Relaxed structures: P6/mmm LaGa2(10-12) on Fd-3m C(111)

2 cells of LaGa2(10-12) on 14 of C(111), with [1-210] along [1-21]; the film is strained by +1.8% and +1.8% in the plane and −1.3% along its normal. The learned potential PET-MAD placed the film on the substrate, for up to three pairs of terminations. DFT then relaxed up to 6 Å on each side of the interface, with the rest of the substrate held and the rest of the film rigid, and the same atoms of each slab alone.

The strained slab of P6/mmm LaGa2(10-12) alone (28 Ga and 14 La atoms), relaxed in r2SCAN+rVV10:
42
Lattice="0 4.3586 0 -17.6152 0 0 0 0 25.6" pbc="T T F"
La -9.82 3.935 6.81
La -1.016 3.935 6.809
Ga -15.297 3.936 7.487
Ga -6.487 3.936 7.484
Ga -16.603 1.756 7.69
Ga -7.789 1.756 7.707
La -13.316 1.756 8.454
La -4.507 1.756 8.455
Ga -10.029 1.756 9.023
Ga -1.208 1.756 9.04
Ga -11.102 3.936 9.722
Ga -2.297 3.935 9.716
La -16.616 3.935 10.415
La -7.804 3.935 10.415
Ga -13.308 3.936 10.915
Ga -4.505 3.936 10.905
Ga -14.323 1.756 11.612
Ga -5.51 1.756 11.621
La -10.987 1.756 12.281
La -2.18 1.756 12.281
Ga -16.47 1.756 12.909
Ga -7.662 1.756 12.909
Ga -17.549 3.936 13.537
Ga -8.741 3.936 13.537
La -14.193 3.935 14.12
La -5.385 3.935 14.12
Ga -10.965 3.931 14.781
Ga -2.157 3.931 14.781
Ga -11.934 1.752 15.656
Ga -3.127 1.752 15.656
La -17.453 1.755 15.932
La -8.646 1.755 15.932
Ga -14.333 1.748 16.532
Ga -5.525 1.748 16.532
Ga -15.498 3.928 17.08
Ga -6.69 3.928 17.08
La -12.194 3.929 17.924
La -3.387 3.929 17.924
Ga -9.101 3.93 18.072
Ga -0.294 3.93 18.072
Ga -10.296 1.75 18.597
Ga -1.489 1.75 18.597

The interface (196 C, 28 Ga, 14 H and 14 La atoms), relaxed in r2SCAN+rVV10:
252
Lattice="0 4.3586 0 -17.6152 0 0 0 0 40.32" pbc="T T F"
H -16.355 0.726 6.626
H -13.839 0.726 6.626
H -11.322 0.726 6.626
H -8.806 0.726 6.626
H -6.29 0.726 6.626
H -3.773 0.726 6.626
H -1.257 0.726 6.626
H -15.097 2.905 6.626
H -12.581 2.905 6.626
H -10.064 2.905 6.626
H -7.548 2.905 6.626
H -5.031 2.905 6.626
H -2.515 2.905 6.626
H 0.002 2.905 6.626
C -16.357 0.726 7.726
C -13.84 0.726 7.726
C -11.324 0.726 7.726
C -8.807 0.726 7.726
C -6.291 0.726 7.726
C -3.774 0.726 7.726
C -1.258 0.726 7.726
C -15.098 2.905 7.726
C -12.582 2.905 7.726
C -10.065 2.905 7.726
C -7.549 2.905 7.726
C -5.032 2.905 7.726
C -2.516 2.905 7.726
C 0 2.905 7.726
C -15.098 1.452 8.21
C -12.582 1.452 8.21
C -10.065 1.452 8.21
C -7.549 1.452 8.21
C -5.032 1.452 8.21
C -2.516 1.452 8.21
C 0.001 1.452 8.21
C -16.356 3.631 8.21
C -13.84 3.631 8.21
C -11.323 3.631 8.21
C -8.807 3.631 8.21
C -6.29 3.631 8.21
C -3.774 3.631 8.21
C -1.258 3.631 8.21
C -15.099 1.452 9.752
C -12.582 1.452 9.752
C -10.066 1.452 9.752
C -7.549 1.452 9.752
C -5.033 1.452 9.752
C -2.516 1.452 9.752
C 0 1.452 9.752
C -16.357 3.632 9.752
C -13.84 3.632 9.752
C -11.324 3.632 9.752
C -8.808 3.632 9.752
C -6.291 3.632 9.752
C -3.775 3.632 9.752
C -1.258 3.632 9.752
C -15.098 0 10.265
C -12.582 0 10.265
C -10.066 0 10.265
C -7.549 0 10.265
C -5.033 0 10.265
C -2.516 0 10.265
C 0 0 10.265
C -16.357 2.179 10.265
C -13.84 2.179 10.265
C -11.324 2.179 10.265
C -8.807 2.179 10.265
C -6.291 2.179 10.265
C -3.774 2.179 10.265
C -1.258 2.179 10.265
C -15.099 0 11.803
C -12.582 0 11.803
C -10.066 0 11.803
C -7.549 0 11.803
C -5.033 0 11.803
C -2.517 0 11.803
C 0 0 11.803
C -16.357 2.179 11.803
C -13.841 2.179 11.803
C -11.324 2.179 11.803
C -8.808 2.179 11.803
C -6.291 2.179 11.803
C -3.775 2.179 11.803
C -1.258 2.179 11.803
C -16.357 0.726 12.316
C -13.841 0.726 12.316
C -11.324 0.726 12.316
C -8.808 0.726 12.316
C -6.291 0.726 12.316
C -3.775 0.726 12.316
C -1.258 0.726 12.316
C -15.099 2.906 12.316
C -12.582 2.906 12.316
C -10.066 2.906 12.316
C -7.549 2.906 12.316
C -5.033 2.906 12.316
C -2.517 2.906 12.316
C 0 2.906 12.316
C -16.357 0.726 13.857
C -13.841 0.726 13.857
C -11.324 0.726 13.857
C -8.808 0.726 13.857
C -6.291 0.726 13.857
C -3.775 0.726 13.857
C -1.258 0.726 13.857
C -15.099 2.906 13.857
C -12.582 2.906 13.857
C -10.066 2.906 13.857
C -7.549 2.906 13.857
C -5.033 2.906 13.857
C -2.517 2.906 13.857
C 0 2.906 13.857
C -15.099 1.453 14.371
C -12.582 1.453 14.371
C -10.066 1.453 14.371
C -7.549 1.453 14.371
C -5.033 1.453 14.371
C -2.517 1.453 14.371
C 0 1.453 14.371
C -16.357 3.632 14.371
C -13.841 3.632 14.371
C -11.324 3.632 14.371
C -8.808 3.632 14.371
C -6.291 3.632 14.371
C -3.775 3.632 14.371
C -1.258 3.632 14.371
C -15.099 1.453 15.912
C -12.582 1.453 15.912
C -10.066 1.453 15.912
C -7.549 1.453 15.912
C -5.033 1.453 15.912
C -2.517 1.453 15.912
C 0 1.453 15.912
C -16.357 3.632 15.912
C -13.841 3.632 15.912
C -11.324 3.632 15.912
C -8.808 3.632 15.912
C -6.291 3.632 15.912
C -3.775 3.632 15.912
C -1.258 3.632 15.912
C -15.099 0 16.426
C -12.582 0 16.426
C -10.066 0 16.426
C -7.549 0 16.426
C -5.033 0 16.426
C -2.517 0 16.426
C 0 0 16.426
C -16.357 2.179 16.426
C -13.841 2.179 16.426
C -11.324 2.179 16.426
C -8.808 2.179 16.426
C -6.291 2.179 16.426
C -3.775 2.179 16.426
C -1.258 2.179 16.426
C -15.097 0.001 17.982
C -10.067 0 17.967
C -0.004 0 17.971
C -16.356 2.181 17.985
C -13.84 2.176 17.977
C -11.321 2.18 17.959
C -8.803 2.181 17.975
C -6.292 2.174 17.984
C -3.78 2.18 17.98
C -1.259 2.176 17.973
C -12.581 4.355 17.966
C -7.546 4.358 17.984
C -5.032 4.357 17.979
C -2.522 4.354 17.973
C -16.362 0.725 18.477
C -13.836 0.72 18.468
C -11.325 0.732 18.464
C -8.807 0.726 18.461
C -6.287 0.721 18.49
C -3.778 0.725 18.479
C -1.267 0.722 18.475
C -15.09 2.911 18.463
C -12.583 2.9 18.459
C -10.06 2.904 18.459
C -7.549 2.907 18.484
C -5.037 2.904 18.484
C -2.519 2.903 18.475
C 0 2.909 18.476
C -11.324 0.724 20.013
C -1.27 0.723 20.043
C -10.066 2.9 20.02
C -16.361 0.716 20.062
C -13.846 0.719 20.109
C -8.81 0.719 20.093
C -6.295 0.722 20.076
C -3.782 0.721 20.091
C -17.613 2.909 20.056
C -12.583 2.898 20.055
C -7.559 2.906 20.094
C -5.039 2.9 20.1
C -2.518 2.898 20.076
C -15.098 2.901 20.154
C -0.029 1.451 20.448
C -13.835 3.624 20.357
C -3.775 3.629 20.417
C -15.1 1.439 20.526
C -12.571 1.442 20.548
C -7.544 1.448 20.476
C -2.521 1.444 20.541
C -10.078 1.452 20.457
C -11.319 3.634 20.467
C -8.829 3.623 20.539
C -1.252 3.633 20.526
C -5.041 1.446 20.576
C -16.367 3.631 20.57
C -6.304 3.634 20.564
Ga -10.99 3.645 22.404
La -16.528 1.513 22.586
Ga -12.247 1.461 22.568
Ga -2.532 1.478 22.6
Ga -1.377 3.66 22.598
La -8.748 1.445 22.698
Ga -5.059 1.47 22.733
Ga -6.112 3.652 22.668
Ga -14.001 1.503 24.342
La -3.546 3.645 24.662
Ga -15.244 3.688 24.747
La -12.079 3.673 25
Ga -0.164 3.684 25.156
Ga -8.799 3.672 25.401
Ga -1.138 1.499 26.141
Ga -9.874 1.494 26.22
La -6.734 1.492 26.473
La -15.673 1.508 26.836
Ga -12.202 1.498 27.315
Ga -3.394 1.498 27.315
Ga -13.281 3.678 27.943
Ga -4.473 3.678 27.943
La -9.955 3.678 28.571
La -1.148 3.678 28.571
Ga -15.465 3.674 29.196
Ga -6.657 3.674 29.196
Ga -16.52 1.494 29.861
Ga -7.713 1.494 29.861
La -13.234 1.493 30.326
La -4.427 1.493 30.326
Ga -9.907 1.492 31.09
Ga -1.1 1.492 31.09
Ga -11.047 3.671 31.703
Ga -2.239 3.671 31.703
La -16.547 3.673 32.306
La -7.739 3.673 32.306
Ga -13.294 3.671 33.047
Ga -4.487 3.671 33.047
Ga -14.616 1.492 33.235
Ga -5.808 1.492 33.235
La -11.283 1.494 33.846
La -2.475 1.494 33.846

The strained slab of P6/mmm LaGa2(10-12) alone (28 Ga and 14 La atoms), relaxed in r2SCAN+rVV10:
42
Lattice="0 4.3586 0 -17.6152 0 0 0 0 25.6" pbc="T T F"
Ga -10.336 3.541 6.875
Ga -1.531 3.541 6.873
Ga -11.539 1.361 7.412
Ga -2.733 1.361 7.41
La -17.21 1.361 7.557
La -8.401 1.361 7.557
Ga -13.937 1.361 8.418
Ga -5.129 1.36 8.418
Ga -15.083 3.54 9.014
Ga -6.275 3.54 9.016
La -11.948 3.54 9.604
La -3.139 3.541 9.604
Ga -17.43 3.54 9.968
Ga -8.623 3.54 9.967
Ga -9.568 1.361 10.854
Ga -0.761 1.361 10.853
La -15.172 1.36 11.403
La -6.363 1.361 11.403
Ga -11.795 1.362 12.065
Ga -2.987 1.362 12.065
Ga -12.873 3.541 12.693
Ga -4.066 3.541 12.693
La -9.548 3.541 13.321
La -0.74 3.541 13.321
Ga -15.057 3.538 13.946
Ga -6.25 3.538 13.946
Ga -16.113 1.358 14.611
Ga -7.305 1.358 14.611
La -12.827 1.356 15.076
La -4.019 1.356 15.076
Ga -9.5 1.356 15.84
Ga -0.692 1.356 15.84
Ga -10.639 3.534 16.453
Ga -1.832 3.534 16.453
La -16.139 3.536 17.055
La -7.332 3.536 17.055
Ga -12.887 3.534 17.796
Ga -4.079 3.534 17.796
Ga -14.209 1.356 17.985
Ga -5.401 1.356 17.985
La -10.876 1.358 18.596
La -2.068 1.358 18.596
